Relaxed point defects in ZnHf2N3 (R3m)

Each is one defect in a periodic cell, named by the atoms that it adds and removes. Nearby atoms may have rearranged, and its site needn't be the most stable one. Unless it was free, the lattice is the bulk crystal's, which may come from another functional.

One Zn vacancy (Hf18N27Zn8), relaxed in r2SCAN:
53
Lattice="-1.6083 -4.6426 7.9826 -3.2165 -3.7141 -7.9826 9.6496 0 0" pbc="T T T"
N -1.579 -2.794 -5.635
N 1.6 -2.788 -5.604
N 4.801 -2.772 -5.626
Hf -0.019 -3.698 -4.32
Hf 3.288 -3.697 -4.269
Hf 6.394 -3.691 -4.312
N 4.817 -4.737 -3.123
N 1.609 -4.645 -3.051
N 0.009 -1.852 -3.085
N 3.143 -1.815 -3.14
N 6.511 -1.803 -3.123
N -1.591 -4.653 -3.041
Zn 0.011 -5.577 -1.957
Zn -3.286 -5.498 -1.97
Zn 3.28 -5.515 -1.951
Zn -1.706 -2.762 -1.97
Zn 1.698 -2.777 -1.966
N -3.221 -5.577 -0.069
N 0.007 -5.575 -0.051
N 3.214 -5.572 -0.052
N -1.605 -2.779 -0.069
N 1.614 -2.781 -0.061
N 4.815 -2.78 0.022
Hf -1.622 -6.506 0.918
Hf -0.001 -3.699 0.918
Hf 3.244 -3.708 0.918
Hf 6.406 -3.699 0.883
Hf 4.833 -0.955 0.918
Hf 1.632 -6.513 0.969
Hf 4.819 -6.527 1.02
Hf 1.584 -0.915 0.982
Hf 8.063 -0.91 1.02
N -1.603 -4.646 2.331
N 0.022 -1.878 2.348
N 1.606 -4.635 2.379
N 4.818 -4.621 2.377
N 3.217 -1.857 2.402
N 6.411 -1.863 2.377
Hf 6.43 -5.583 3.621
Hf 8.05 -2.777 3.621
Hf -0.004 -5.569 3.652
Hf 3.238 -5.642 3.713
Hf 1.585 -2.777 3.662
Hf 4.842 -2.795 3.68
N 0 -3.725 4.897
N 3.219 -3.714 4.931
N 6.435 -3.715 4.902
Zn 1.646 -4.724 6.016
Zn 4.808 -4.726 6.031
Zn -1.625 -4.633 6.005
N -1.609 -4.642 7.904
N 1.607 -4.65 7.921
N 4.824 -4.64 7.931
